Relaxed structures from a DFT study of an adlayer of atomic Cl on Hf/N-terminated HfN(100)

They can include metastable forms and reference structures, such as a clean host or a free molecule. Learned potentials proposed many of the starting structures, and made any amorphous part.

A slab (Cl13Hf40N40), relaxed in rev-vdW-DF2 with the first 40 atoms held:
93
Lattice="10.1277 0 0 0 10.1277 0 0 0 22.5" pbc="T T F"
N 0.01 0 6
Hf 5.074 0 6
N 3.048 1.013 6
Hf 8.112 1.013 6
Hf 1.023 2.026 6
N 6.087 2.026 6
Hf 4.061 3.038 6
N 9.125 3.038 6
N 2.035 4.051 6
Hf 7.099 4.051 6
Hf 0.01 5.064 6
N 5.074 5.064 6
Hf 3.048 6.077 6
N 8.112 6.077 6
N 1.023 7.089 6
Hf 6.087 7.089 6
N 4.061 8.102 6
Hf 9.125 8.102 6
Hf 2.035 9.115 6
N 7.099 9.115 6
Hf 0.01 0 8.265
N 5.074 0 8.265
Hf 3.048 1.013 8.265
N 8.112 1.013 8.265
N 1.023 2.026 8.265
Hf 6.087 2.026 8.265
N 4.061 3.038 8.265
Hf 9.125 3.038 8.265
Hf 2.035 4.051 8.265
N 7.099 4.051 8.265
N 0.01 5.064 8.265
Hf 5.074 5.064 8.265
N 3.048 6.077 8.265
Hf 8.112 6.077 8.265
Hf 1.023 7.089 8.265
N 6.087 7.089 8.265
Hf 4.061 8.102 8.265
N 9.125 8.102 8.265
N 2.035 9.115 8.265
Hf 7.099 9.115 8.265
Hf 5.085 0.021 10.526
Hf 4.061 3.038 10.548
N 9.125 3.038 10.548
Hf 3.037 6.056 10.526
Hf 6.108 7.078 10.526
Hf 9.125 8.102 10.548
Hf 2.014 9.126 10.526
N 0.009 0.008 10.617
N 3.035 1.016 10.626
Hf 8.133 1.036 10.612
Hf 0.999 2.047 10.612
N 6.094 2.026 10.617
Hf 7.123 4.03 10.612
N 2.028 4.05 10.617
Hf 10.117 5.04 10.612
N 5.087 5.06 10.626
N 8.113 6.069 10.617
N 1.019 7.076 10.626
N 4.061 8.102 10.579
N 7.103 9.128 10.626
N 4.061 3.038 12.645
N 3.093 6.09 12.645
N 6.073 7.134 12.645
N 9.125 8.102 12.645
N 2.049 9.07 12.645
N 5.029 10.115 12.645
N 8.13 1.057 12.729
N 0.979 2.043 12.729
N 7.144 4.034 12.729
N 10.12 5.019 12.729
Hf 4.061 8.102 12.92
Hf 3.09 1.033 13.066
Hf 5.032 5.043 13.066
Hf 1.002 7.131 13.066
Hf 7.12 9.073 13.066
Hf 0.094 0.002 13.298
Hf 6.089 1.941 13.298
Hf 2.033 4.135 13.298
Hf 8.028 6.075 13.298
Hf 9.124 3.039 13.622
Cl 6.485 0.085 15.08
Cl 1.951 0.398 15.08
Cl 4.312 1.676 15.112
Cl 3.81 4.401 15.112
Cl 6.172 5.678 15.08
Cl 1.637 5.992 15.08
Cl 7.763 7.851 15.112
Cl 0.36 8.354 15.112
Cl 9.292 1.007 15.345
Cl 7.093 2.871 15.345
Cl 1.028 3.205 15.345
Cl 8.958 5.07 15.345
Cl 4.061 8.102 15.255

A slab (Cl13Hf40N40), relaxed in rev-vdW-DF2 with the first 40 atoms held:
93
Lattice="10.1277 0 0 0 10.1277 0 0 0 22.5" pbc="T T F"
N 0.01 0 6
Hf 5.074 0 6
N 3.048 1.013 6
Hf 8.112 1.013 6
Hf 1.023 2.026 6
N 6.087 2.026 6
Hf 4.061 3.038 6
N 9.125 3.038 6
N 2.035 4.051 6
Hf 7.099 4.051 6
Hf 0.01 5.064 6
N 5.074 5.064 6
Hf 3.048 6.077 6
N 8.112 6.077 6
N 1.023 7.089 6
Hf 6.087 7.089 6
N 4.061 8.102 6
Hf 9.125 8.102 6
Hf 2.035 9.115 6
N 7.099 9.115 6
Hf 0.01 0 8.265
N 5.074 0 8.265
Hf 3.048 1.013 8.265
N 8.112 1.013 8.265
N 1.023 2.026 8.265
Hf 6.087 2.026 8.265
N 4.061 3.038 8.265
Hf 9.125 3.038 8.265
Hf 2.035 4.051 8.265
N 7.099 4.051 8.265
N 0.01 5.064 8.265
Hf 5.074 5.064 8.265
N 3.048 6.077 8.265
Hf 8.112 6.077 8.265
Hf 1.023 7.089 8.265
N 6.087 7.089 8.265
Hf 4.061 8.102 8.265
N 9.125 8.102 8.265
N 2.035 9.115 8.265
Hf 7.099 9.115 8.265
Hf 5.064 0.002 10.527
Hf 8.099 1.034 10.509
Hf 1.008 2.04 10.53
Hf 9.15 8.073 10.522
Hf 2.063 9.092 10.541
N 3.039 1.014 10.631
N 6.074 2.032 10.615
N 9.108 3.042 10.596
Hf 4.052 3.058 10.56
N 2.027 4.057 10.649
Hf 7.089 4.055 10.577
Hf 0.014 5.057 10.592
N 5.073 5.067 10.617
Hf 3.06 6.086 10.625
N 1.04 7.081 10.62
Hf 6.073 7.075 10.571
N 4.073 8.105 10.586
N 7.106 9.107 10.58
N 0.017 10.12 10.576
N 8.117 6.071 10.65
N 5.132 0.005 12.636
N 8.127 0.966 12.63
N 0.914 2.018 12.659
N 3.993 3.024 12.663
N 7.066 3.994 12.697
N 0.004 5.044 12.724
N 3.122 6.152 12.734
N 6.118 7.11 12.706
N 9.157 8.118 12.663
N 2.059 9.146 12.688
Hf 7.102 9.14 12.921
Hf 0.005 10.106 12.905
Hf 3.045 0.999 13.097
Hf 5.995 2.097 13.178
Hf 1.972 3.925 13.194
Hf 8.217 6.143 13.153
Hf 9.01 2.934 13.251
Hf 1.123 7.037 13.342
Hf 5.149 5.173 13.363
Hf 4.042 8.202 13.39
Cl 4.19 0.039 15.139
Cl 2.303 2.221 15.096
Cl 10.008 0.155 15.22
Cl 7.339 1.897 15.151
Cl 4.953 3.531 15.203
Cl 2.041 5.215 15.207
Cl 7.164 5.402 15.166
Cl 9.605 6.846 15.174
Cl 7.097 8.832 15.224
Cl 4.687 6.769 15.306
Cl 2.148 8.145 15.272
Cl 9.749 3.507 15.396
Cl 5.652 0.903 17.694

A slab (Cl13Hf40N40), relaxed in rev-vdW-DF2 with the first 40 atoms held:
93
Lattice="10.1277 0 0 0 10.1277 0 0 0 22.5" pbc="T T F"
N 0.01 0 6
Hf 5.074 0 6
N 3.048 1.013 6
Hf 8.112 1.013 6
Hf 1.023 2.026 6
N 6.087 2.026 6
Hf 4.061 3.038 6
N 9.125 3.038 6
N 2.035 4.051 6
Hf 7.099 4.051 6
Hf 0.01 5.064 6
N 5.074 5.064 6
Hf 3.048 6.077 6
N 8.112 6.077 6
N 1.023 7.089 6
Hf 6.087 7.089 6
N 4.061 8.102 6
Hf 9.125 8.102 6
Hf 2.035 9.115 6
N 7.099 9.115 6
Hf 0.01 0 8.265
N 5.074 0 8.265
Hf 3.048 1.013 8.265
N 8.112 1.013 8.265
N 1.023 2.026 8.265
Hf 6.087 2.026 8.265
N 4.061 3.038 8.265
Hf 9.125 3.038 8.265
Hf 2.035 4.051 8.265
N 7.099 4.051 8.265
N 0.01 5.064 8.265
Hf 5.074 5.064 8.265
N 3.048 6.077 8.265
Hf 8.112 6.077 8.265
Hf 1.023 7.089 8.265
N 6.087 7.089 8.265
Hf 4.061 8.102 8.265
N 9.125 8.102 8.265
N 2.035 9.115 8.265
Hf 7.099 9.115 8.265
Hf 4.079 2.996 10.52
N 9.126 3.045 10.526
Hf 3.022 6.083 10.495
Hf 6.092 7.115 10.539
Hf 5.091 0.012 10.577
N 3.044 0.999 10.628
Hf 8.109 1.046 10.635
Hf 0.997 2.02 10.561
N 6.099 2.033 10.59
N 2.025 4.037 10.565
Hf 7.127 4.035 10.581
N 5.079 5.057 10.578
Hf 10.109 5.065 10.572
N 8.106 6.084 10.64
N 1.015 7.082 10.557
N 4.054 8.103 10.623
Hf 9.136 8.101 10.597
Hf 2.038 9.105 10.561
N 7.116 9.131 10.642
N 0.009 -0.001 10.669
N 4.07 3.05 12.643
N 3.032 5.993 12.584
N 5.123 0.044 12.675
N 0.982 2.075 12.725
N 7.093 4.095 12.711
N 0.031 5.066 12.71
N 6.014 7.085 12.658
N 9.155 8.03 12.716
N 2.011 9.021 12.705
N 8.113 1.135 12.757
Hf 2.016 4.019 12.854
Hf 5.049 5.051 12.91
Hf 0.111 0.045 13.062
Hf 8.056 6.129 13.107
Hf 4.012 8.055 13.057
Hf 3.147 0.966 13.307
Hf 6.08 2.006 13.327
Hf 7.183 9.16 13.304
Hf 1.073 7.03 13.396
Hf 9.098 3.123 13.715
Cl 3.006 6.926 15.041
Cl 9.038 9.743 15.049
Cl 1.548 0.551 15.108
Cl 7.15 7.482 15.141
Cl 3.972 9.374 15.084
Cl 4.186 2.149 15.218
Cl 1.888 4.207 15.171
Cl 5.226 5.107 15.241
Cl 8.79 5.131 15.191
Cl 6.436 0.262 15.26
Cl 7.092 2.905 15.31
Cl 0.362 7.385 15.645
Cl 9.774 2.462 15.96
